Relaxed structures: PbO on Sb2Te3

In the stack, the two sheets are strained by up to about 3% to share a cell.

The stack (O24Pb24Sb24Te36), relaxed in r2SCAN+rVV10:
108
Lattice="12.6262 0 0 -4.6187 14.8667 0 0 0 27.4735" pbc="T T F"
Te 1.968 3.694 6.991
Te 6.181 3.701 6.992
Te 10.387 3.701 6.991
Te -0.244 7.407 6.991
Te 3.969 7.413 6.991
Te 8.177 7.415 6.991
Te -2.446 11.124 6.992
Te 1.762 11.127 6.992
Te 5.975 11.13 6.99
Te -0.441 14.845 6.992
Te 7.979 14.847 6.992
Te 3.772 14.85 6.992
Sb 2.058 1.234 8.697
Sb 6.265 1.23 8.704
Sb 10.47 1.225 8.697
Sb 8.267 4.945 8.69
Sb -0.146 4.951 8.689
Sb 4.062 4.951 8.701
Sb -2.35 8.669 8.688
Sb 1.862 8.671 8.7
Sb 6.062 8.668 8.694
Sb -0.348 12.386 8.699
Sb 3.854 12.382 8.703
Sb 8.061 12.381 8.695
Te -0.058 2.472 10.703
Te 4.151 2.474 10.692
Te 8.353 2.482 10.693
Te 1.939 6.186 10.688
Te 6.138 6.193 10.688
Te 10.356 6.192 10.7
Te -0.278 9.908 10.691
Te 3.923 9.914 10.674
Te 8.139 9.919 10.689
Te -2.479 13.627 10.699
Te 1.726 13.633 10.681
Te 5.935 13.64 10.684
Sb 0.009 0.011 12.689
Sb 4.214 0.006 12.704
Sb 8.426 0.007 12.693
Sb 2.008 3.723 12.694
Sb 6.219 3.72 12.69
Sb 10.433 3.723 12.678
Sb -0.193 7.436 12.675
Sb 4.01 7.433 12.679
Sb 8.232 7.432 12.654
Sb -2.398 11.155 12.677
Sb 1.803 11.152 12.692
Sb 6.019 11.153 12.666
Te 2.105 1.251 14.422
Te 6.309 1.267 14.418
Te 10.515 1.252 14.405
Te -0.083 4.966 14.402
Te 4.115 4.996 14.41
Te 8.332 4.988 14.382
Te -2.302 8.669 14.373
Te 1.901 8.706 14.4
Te 6.105 8.713 14.362
Te -0.316 12.404 14.413
Te 3.879 12.418 14.392
Te 8.087 12.385 14.386
Pb 8.532 0.786 18.044
Pb -0.264 2.033 18.044
Pb 3.554 3.259 18.049
Pb 2.403 6.975 18.046
Pb 1.25 10.705 18.041
Pb 0.093 14.422 18.043
Pb 7.363 4.497 18.069
Pb -1.435 5.753 18.051
Pb 6.229 8.21 18.086
Pb -2.582 9.479 18.076
Pb 5.087 11.933 18.059
Pb -3.718 13.192 18.067
O 6.622 0.169 19.218
O 10.448 1.411 19.21
O 1.645 2.648 19.224
O 5.457 3.88 19.238
O 9.287 5.124 19.224
O 0.488 6.364 19.215
O 4.306 7.598 19.236
O 8.139 8.844 19.249
O -0.658 10.086 19.226
O 3.161 11.32 19.216
O 6.991 12.564 19.232
O -1.81 13.803 19.234
O 0.311 0.18 19.298
O 4.135 1.408 19.293
O 7.956 2.641 19.296
O -0.846 3.891 19.282
O 2.977 5.12 19.289
O 6.802 6.354 19.321
O -1.999 7.609 19.298
O 1.825 8.841 19.277
O 5.649 10.078 19.309
O -3.152 11.332 19.313
O 0.673 12.562 19.282
O 4.495 13.797 19.286
Pb 2.225 0.794 20.468
Pb 6.043 2.02 20.466
Pb 9.872 3.264 20.458
Pb 1.065 4.507 20.458
Pb 4.879 5.738 20.475
Pb 8.72 6.979 20.477
Pb -0.081 8.223 20.458
Pb 3.726 9.462 20.463
Pb 7.56 10.708 20.479
Pb -1.23 11.945 20.469
Pb 2.581 13.178 20.455
Pb 6.403 14.424 20.461
